Relaxed crystal structures

Zr3TiBe2B6 (P6/mmm), relaxed in r2SCAN:
{"group": "P6/mmm", "cell": {"a": 6.52, "c": 3.43}, "sites": [["Ti", "1a", 0, 0, 0], ["Zr", "3f", 0.5, 0, 0], ["Be", "2d", "1/3", "2/3", 0.5], ["B", "6m", 0.1567, 0.3134, 0.5]]}

Zr3NbBe2B6 (P6/mmm), relaxed in r2SCAN:
{"group": "P6/mmm", "cell": {"a": 6.532, "c": 3.44}, "sites": [["Nb", "1a", 0, 0, 0], ["Zr", "3f", 0.5, 0, 0], ["Be", "2d", "1/3", "2/3", 0.5], ["B", "6m", 0.1585, 0.317, 0.5]]}

LiMg3Zr4N8 (P-4m2), relaxed in r2SCAN:
{"group": "P-4m2", "cell": {"a": 4.435, "c": 9.298}, "sites": [["Li", "1a", 0, 0, 0], ["Mg", "1c", 0.5, 0.5, 0.5], ["Mg", "2g", 0, 0.5, 0.2457], ["Zr", "1d", 0, 0, 0.5], ["Zr", "1b", 0.5, 0.5, 0], ["Zr", "2g", 0, 0.5, 0.7528], ["N", "2e", 0, 0, 0.2652], ["N", "2f", 0.5, 0.5, 0.2385], ["N", "2g", 0, 0.5, 0.5106], ["N", "2g", 0, 0.5, 0.9875]]}

NaCa3Zr4N8 (R-3m), relaxed in PBEsol:
{"group": "R-3m", "cell": {"a": 6.557, "c": 16.719}, "sites": [["Zr", "3a", 0, 0, 0], ["Zr", "9e", 0.5, 0, 0], ["Na", "3b", 0, 0, 0.5], ["Ca", "9d", 0.5, 0, 0.5], ["N", "6c", 0, 0, 0.2612], ["N", "18h", 0.5018, 0.4982, 0.2633]]}

ScZr3Be2B6 (P6/mmm), relaxed in r2SCAN:
{"group": "P6/mmm", "cell": {"a": 6.563, "c": 3.519}, "sites": [["Sc", "1a", 0, 0, 0], ["Zr", "3f", 0.5, 0, 0], ["Be", "2d", "1/3", "2/3", 0.5], ["B", "6m", 0.1594, 0.3188, 0.5]]}

ScZr5Be2B10 (Amm2), relaxed in r2SCAN:
{"group": "Amm2", "cell": {"a": 7.039, "b": 9.749, "c": 5.615}, "sites": [["Sc", "2a", 0, 0, 0.6621], ["Zr", "4d", 0, 0.3311, 0.6694], ["Zr", "2b", 0.5, 0, 0.6624], ["Zr", "4e", 0.5, 0.3317, 0.6678], ["Be", "4c", 0.2491, 0, -0.0007], ["B", "4c", 0.2495, 0, 0.3482], ["B", "8f", 0.2505, 0.1744, 0.8259], ["B", "8f", 0.2499, 0.3337, 0.0003]]}

ScZr5Be2B10 (C2/m), relaxed in r2SCAN:
{"group": "C2/m", "cell": {"a": 5.614, "b": 9.741, "c": 7.044, "beta": 90.06}, "sites": [["Sc", "2a", 0, 0, 0], ["Zr", "4g", 0, 0.331, 0], ["Zr", "2c", 0, 0, 0.5], ["Zr", "4h", 0, 0.3316, 0.5], ["Be", "4i", 0.3325, 0, 0.2493], ["B", "4i", 0.6814, 0, 0.2495], ["B", "8j", 0.1602, 0.1736, 0.2503], ["B", "8j", 0.3345, 0.3332, 0.2501]]}

ScZr5Be2B10 (P2/m), relaxed in r2SCAN:
{"group": "P2/m", "cell": {"a": 6.483, "b": 3.524, "c": 9.731, "beta": 120.01}, "sites": [["Sc", "1a", 0, 0, 0], ["Zr", "1d", 0.5, 0, 0], ["Zr", "2m", 0.0047, 0, 0.3334], ["Zr", "2m", 0.4966, 0, 0.3345], ["Be", "2n", 0.6644, 0.5, 0.2206], ["B", "2n", 0.1581, 0.5, 0.8929], ["B", "2n", 0.1615, 0.5, 0.5485], ["B", "2n", 0.6818, 0.5, 0.8935], ["B", "2n", 0.1663, 0.5, 0.22], ["B", "2n", 0.6695, 0.5, 0.5583]]}
